Relaxed structures: P-6m2 TaN(10-10) on P4/mmm TaRu(101)

10 cells of TaN(10-10) on 6 of TaRu(101), with [1-211] along [10-1]; the film is strained by +0.1% and −1.9% in the plane and +0.6% along its normal. The learned potential PET-MAD placed the film on the substrate, for up to three pairs of terminations. DFT then relaxed up to 6 Å on each side of the interface, with the rest of the substrate held and the rest of the film rigid, and the same atoms of each slab alone.

The interface (50 N, 36 Ru and 86 Ta atoms), relaxed in r2SCAN+rVV10:
172
Lattice="0 9.0917 0 -9.1255 0 0 0 0 38.4" pbc="T T F"
Ta -6.083 3.039 7.078
Ta -3.041 3.039 7.078
Ta 0.001 3.039 7.078
Ta -6.083 7.585 7.078
Ta -3.041 7.585 7.078
Ta 0.001 7.585 7.078
Ru -7.602 0.77 7.289
Ru -4.56 0.77 7.289
Ru -1.518 0.77 7.289
Ru -7.602 5.316 7.289
Ru -4.56 5.316 7.289
Ru -1.518 5.316 7.289
Ta -6.084 0.764 9.329
Ta -3.042 0.764 9.329
Ta 0 0.764 9.329
Ru -7.606 3.041 9.342
Ru -4.564 3.041 9.342
Ru -1.523 3.041 9.342
Ta -6.084 5.31 9.329
Ta -3.042 5.31 9.329
Ta 0 5.31 9.329
Ru -7.606 7.587 9.342
Ru -4.564 7.587 9.342
Ru -1.523 7.587 9.342
Ru -7.605 0.712 11.608
Ru -4.563 0.712 11.608
Ru -1.521 0.712 11.608
Ta -6.084 2.985 11.608
Ta -3.042 2.985 11.608
Ta 0 2.985 11.608
Ru -7.605 5.258 11.608
Ru -4.563 5.258 11.608
Ru -1.521 5.258 11.608
Ta -6.084 7.531 11.608
Ta -3.042 7.531 11.608
Ta 0 7.531 11.608
Ru -7.604 2.934 13.706
Ru -1.515 2.941 13.726
Ru -4.556 2.972 13.731
Ru -7.61 7.516 13.733
Ru -4.556 7.492 13.709
Ru -1.528 7.508 13.729
Ta -6.077 0.615 13.943
Ta -6.092 5.16 13.943
Ta -3.046 0.61 13.973
Ta -0.006 0.623 13.954
Ta -9.115 5.158 13.968
Ta -3.019 5.185 13.96
Ta -6.101 2.477 16.038
Ta -6.085 7.045 16.043
Ta -3.056 2.477 16.083
Ta -0.019 7.049 16.086
Ta -0.003 2.431 16.157
Ru -7.609 4.619 16.218
Ru -1.524 4.683 16.215
Ru -4.575 4.77 16.204
Ta -3.062 7.048 16.167
Ru -4.589 0.109 16.259
Ru -7.605 0.202 16.254
Ru -1.536 0.16 16.273
Ru -4.664 2.555 18.107
Ru -7.531 6.844 18.106
Ru -1.545 2.431 18.27
Ru -1.516 6.958 18.271
Ru -7.709 2.509 18.397
Ru -4.496 6.852 18.4
Ta -6.093 0.152 18.528
Ta -3.204 0.371 18.514
Ta -3.019 4.617 18.456
Ta -6.097 4.697 18.53
Ta -0.044 4.786 18.455
Ta -8.975 9.03 18.534
N -4.712 0.545 20.28
N -2.019 1.482 20.299
N -1.075 7.909 20.294
N -7.506 8.845 20.291
N -8.357 2.41 20.445
N -5.64 3.417 20.385
N -6.576 5.977 20.389
N -3.858 6.978 20.445
N -2.941 4.284 20.461
N -0.145 5.108 20.463
Ta -6.569 1.543 21.092
Ta -3.834 2.429 21.069
Ta -1.104 3.309 21.095
Ta -1.985 6.081 21.099
Ta -8.383 6.963 21.07
Ta -5.649 7.845 21.091
Ta -0.182 0.619 21.188
Ta -7.479 4.211 21.172
Ta -4.736 5.178 21.172
Ta -2.912 8.773 21.185
N -7.916 1.055 22.845
N -5.186 1.97 22.801
N -2.464 2.874 22.815
N -8.851 3.779 22.85
N -3.364 5.611 22.85
N -0.626 6.516 22.815
N -7.03 7.421 22.802
N -4.3 8.335 22.842
N -1.547 0.149 22.855
N -6.108 4.695 22.863
Ta -6.108 0.149 23.673
Ta -3.377 1.065 23.681
Ta -0.636 1.974 23.689
Ta -7.016 2.872 23.692
Ta -4.28 3.783 23.684
Ta -1.545 4.695 23.677
Ta -7.936 5.607 23.684
Ta -5.2 6.518 23.692
Ta -2.455 7.417 23.688
Ta -8.84 8.325 23.682
N -4.739 0.604 25.384
N -2.002 1.513 25.384
N -8.389 2.422 25.384
N -5.652 3.331 25.384
N -2.914 4.24 25.384
N -0.176 5.149 25.384
N -6.564 6.059 25.384
N -3.827 6.968 25.384
N -1.089 7.877 25.384
N -7.477 8.786 25.384
Ta -0.176 0.604 26.238
Ta -6.564 1.513 26.238
Ta -3.827 2.422 26.238
Ta -1.089 3.332 26.238
Ta -7.477 4.241 26.238
Ta -4.739 5.15 26.238
Ta -2.002 6.059 26.238
Ta -8.389 6.968 26.238
Ta -5.652 7.877 26.238
Ta -2.914 8.787 26.238
N -1.548 0.149 27.926
N -7.936 1.058 27.926
N -5.198 1.967 27.926
N -2.461 2.876 27.926
N -8.848 3.785 27.926
N -6.111 4.694 27.926
N -3.373 5.604 27.926
N -0.635 6.513 27.926
N -7.023 7.422 27.926
N -4.286 8.331 27.926
Ta -6.107 0.15 28.781
Ta -3.369 1.059 28.781
Ta -0.632 1.968 28.781
Ta -7.02 2.877 28.781
Ta -4.282 3.787 28.781
Ta -1.544 4.696 28.781
Ta -7.932 5.605 28.781
Ta -5.195 6.514 28.781
Ta -2.457 7.423 28.781
Ta -8.845 8.332 28.781
N -4.742 0.605 30.466
N -2.005 1.514 30.466
N -8.392 2.424 30.466
N -5.655 3.333 30.466
N -2.917 4.242 30.466
N -0.179 5.151 30.466
N -6.567 6.06 30.466
N -3.83 6.97 30.466
N -1.092 7.879 30.466
N -7.48 8.788 30.466
Ta -0.177 0.606 31.322
Ta -6.565 1.515 31.322
Ta -3.827 2.424 31.322
Ta -1.09 3.333 31.322
Ta -7.477 4.243 31.322
Ta -4.74 5.152 31.322
Ta -2.002 6.061 31.322
Ta -8.39 6.97 31.322
Ta -5.652 7.879 31.322
Ta -2.915 8.789 31.322

The strained slab of P-6m2 TaN(10-10) alone (50 N and 50 Ta atoms), relaxed in r2SCAN+rVV10:
100
Lattice="0 9.0917 0 -9.1255 0 0 0 0 24" pbc="T T F"
N -4.74 0.602 6.575
N -2.002 1.511 6.574
N -8.39 2.42 6.575
N -5.652 3.329 6.575
N -2.914 4.238 6.574
N -0.177 5.147 6.574
N -6.565 6.056 6.575
N -3.827 6.966 6.575
N -1.089 7.875 6.573
N -7.478 8.784 6.575
Ta -0.177 0.602 7.184
Ta -6.564 1.511 7.184
Ta -3.826 2.42 7.184
Ta -1.089 3.329 7.184
Ta -7.477 4.238 7.184
Ta -4.739 5.147 7.184
Ta -2.002 6.057 7.184
Ta -8.39 6.966 7.184
Ta -5.652 7.875 7.184
Ta -2.914 8.784 7.184
N -1.546 0.147 8.947
N -7.934 1.056 8.947
N -5.196 1.966 8.947
N -2.459 2.875 8.947
N -8.846 3.784 8.947
N -6.109 4.693 8.947
N -3.371 5.602 8.947
N -0.633 6.511 8.947
N -7.021 7.42 8.947
N -4.284 8.33 8.947
Ta -6.109 0.147 9.788
Ta -3.371 1.056 9.788
Ta -0.634 1.965 9.788
Ta -7.021 2.874 9.788
Ta -4.284 3.784 9.788
Ta -1.546 4.693 9.788
Ta -7.934 5.602 9.788
Ta -5.196 6.511 9.788
Ta -2.459 7.42 9.788
Ta -8.847 8.329 9.788
N -4.74 0.602 11.496
N -2.003 1.511 11.496
N -8.391 2.42 11.496
N -5.653 3.329 11.496
N -2.915 4.239 11.496
N -0.178 5.148 11.496
N -6.565 6.057 11.496
N -3.828 6.966 11.496
N -1.09 7.875 11.496
N -7.478 8.784 11.496
Ta -0.178 0.602 12.349
Ta -6.565 1.512 12.349
Ta -3.828 2.421 12.349
Ta -1.09 3.33 12.349
Ta -7.478 4.239 12.349
Ta -4.74 5.148 12.349
Ta -2.003 6.057 12.349
Ta -8.39 6.966 12.349
Ta -5.653 7.876 12.349
Ta -2.915 8.785 12.349
N -1.549 0.147 14.037
N -7.937 1.056 14.037
N -5.199 1.965 14.037
N -2.462 2.874 14.037
N -8.85 3.784 14.037
N -6.112 4.693 14.037
N -3.374 5.602 14.037
N -0.637 6.511 14.037
N -7.025 7.42 14.037
N -4.287 8.329 14.037
Ta -6.108 0.148 14.892
Ta -3.371 1.058 14.892
Ta -0.633 1.967 14.892
Ta -7.021 2.876 14.892
Ta -4.283 3.785 14.892
Ta -1.546 4.694 14.892
Ta -7.933 5.603 14.892
Ta -5.196 6.513 14.892
Ta -2.458 7.422 14.892
Ta -8.846 8.331 14.892
N -4.743 0.604 16.578
N -2.006 1.513 16.578
N -8.393 2.422 16.578
N -5.656 3.331 16.578
N -2.918 4.24 16.578
N -0.181 5.149 16.578
N -6.568 6.059 16.578
N -3.831 6.968 16.578
N -1.093 7.877 16.578
N -7.481 8.786 16.578
Ta -0.178 0.604 17.434
Ta -6.566 1.514 17.434
Ta -3.828 2.423 17.434
Ta -1.091 3.332 17.434
Ta -7.479 4.241 17.434
Ta -4.741 5.15 17.434
Ta -2.003 6.059 17.434
Ta -8.391 6.968 17.434
Ta -5.653 7.878 17.434
Ta -2.916 8.787 17.434
